Relaxed surfaces of Mo2Cl2O5 (C2/m)

Miller indices refer to the conventional cell with roughly a = 5.5 Å, b = 5.5 Å, c = 11.1 Å, beta = 104.4°. A slab's termination, or an adsorbate's site, needn't be the most stable one. Unless it was free, the lattice is the bulk crystal's, which may come from another functional.

A (001) slab (2 Cl, 2 Mo and 5 O atoms), relaxed in r2SCAN+rVV10:
9
Lattice="3.9297 0 0 0.0317 3.9296 0 0 0 22.6766" pbc="T T F"
Cl 3.941 3.909 7.292
O 2.057 0.148 9.53
Mo 0.345 0.342 9.522
O 0.164 2.056 9.53
O 0 0 11.338
O 3.797 1.874 13.146
O 1.904 3.782 13.146
Mo 3.617 3.588 13.155
Cl 0.02 0.02 15.385

A (11-3) slab (8 Cl, 8 Mo and 20 O atoms), relaxed in r2SCAN+rVV10:
36
Lattice="3.9297 0 0 1.929 14.3954 0 0 0 28.7638" pbc="T T F"
Cl 1.947 12.179 7.116
O 4.01 12.969 9.131
Mo 2.291 12.922 9.23
O 0.035 0.228 9.722
O 3.747 2.96 9.876
Cl 1.93 8.836 10.082
O 2.032 11.752 10.463
Mo 3.617 1.72 10.979
O 1.891 1.474 11.109
O 4.004 10.25 11.826
Mo 2.29 10.09 11.97
O 5.741 14.281 12.437
Cl 3.97 2.849 12.92
O 2.121 8.85 13.141
O 1.96 11.58 13.062
Cl 1.971 5.955 13.304
Mo 5.554 13.275 13.817
O 3.837 13.152 13.969
O 4.046 7.629 14.795
Mo 2.329 7.506 14.947
Cl 3.983 0.43 15.459
O 1.832 11.931 15.622
O 1.993 9.201 15.701
Cl 1.984 3.536 15.844
O 2.142 6.5 16.327
Mo 1.663 10.69 16.794
O 3.879 10.531 16.938
O 4.062 4.912 17.655
Mo 2.336 4.665 17.785
O 1.921 9.029 18.3
Cl 2.023 11.945 18.682
O 2.206 3.425 18.888
O 1.989 6.158 19.042
Mo 1.662 7.859 19.534
O 3.873 7.812 19.632
Cl 2.006 8.602 21.648

A (11-2) slab (8 Cl, 8 Mo and 20 O atoms), relaxed in r2SCAN+rVV10:
36
Lattice="3.9297 0 0 1.9606 12.0747 0 0 0 28.8549" pbc="T T F"
Cl 1.979 9.414 6.926
O 3.753 2.957 8.521
O 4.042 10.589 8.746
Mo 2.323 10.564 8.848
O 3.966 0.256 8.973
Mo 3.62 1.992 9.871
O 1.893 1.781 10.05
O 2.061 9.667 10.293
Cl 1.963 6.731 10.584
Cl 3.973 3.524 11.512
O 3.814 0.519 11.682
O 4.037 8.51 11.956
Mo 2.323 8.389 12.132
O 1.993 10.086 12.864
Mo 5.586 11.9 13.242
O 3.87 11.813 13.418
O 2.153 7.452 13.559
Cl 1.999 4.673 14.338
Cl 3.987 1.689 14.517
O 1.863 10.985 15.296
O 4.076 6.623 15.437
Mo 2.36 6.537 15.613
O 2.023 8.351 15.991
Mo 1.693 10.048 16.723
O 3.909 9.926 16.899
O 2.171 5.843 17.173
Cl 2.013 2.838 17.343
Cl 2.053 11.705 18.271
O 1.955 8.77 18.562
O 4.092 4.581 18.805
Mo 2.366 4.37 18.984
O 2.02 6.106 19.882
Mo 1.693 7.872 20.007
O 3.904 7.848 20.109
O 2.233 3.405 20.334
Cl 2.037 9.023 21.928

A (110) slab (6 Cl, 6 Mo and 15 O atoms), relaxed in r2SCAN+rVV10:
27
Lattice="3.9297 0 0 -1.9057 10.7513 0 0 0 27.0111" pbc="T T F"
O -0.11 2.606 7.129
Cl 0.096 5.204 8.741
Mo -0.25 2.945 8.752
O 1.953 2.937 9.02
O 0.083 1.121 9.444
Cl 2.09 8.304 9.838
O 0.222 10.4 10.396
Mo -1.497 10.443 10.5
O -0.048 3.334 11.031
O -1.752 10.713 12.179
Cl 0.131 6.094 12.383
Mo -0.227 3.844 12.657
O 1.987 3.903 12.86
O 0.095 2.201 13.506
O 2.133 0.5 14.151
Mo 0.417 0.559 14.354
Cl 2.083 9.06 14.628
O 0.037 4.442 14.832
O 0.238 1.069 15.98
Mo -0.219 4.711 16.511
O 1.992 4.755 16.615
Cl 0.125 6.851 17.173
O 0.107 3.282 17.567
O 2.167 1.466 17.991
Mo 0.44 1.458 18.259
Cl 2.118 9.951 18.27
O 0.3 1.797 19.883

A (001) slab (4 Cl, 4 Mo and 10 O atoms), relaxed in r2SCAN+rVV10 with the first 10 atoms held:
18
Lattice="3.9297 0 0 0.0317 3.9296 0 0 0 33.2388" pbc="T T F"
O 0 0 11.338
O 3.798 1.877 13.15
Mo 3.619 3.59 13.156
O 1.907 3.783 13.15
Cl 0.023 0.022 15.387
Cl 2.001 1.985 17.852
O 2.155 0.131 20.089
O 0.148 2.154 20.089
Mo 2.367 2.348 20.083
O 2.024 2.008 21.901
Cl 3.941 3.909 7.292
O 2.057 0.148 9.53
Mo 0.345 0.342 9.522
O 0.164 2.056 9.53
Mo 1.679 1.666 23.717
O 3.897 1.86 23.708
O 1.892 3.882 23.708
Cl 2.044 2.028 25.947
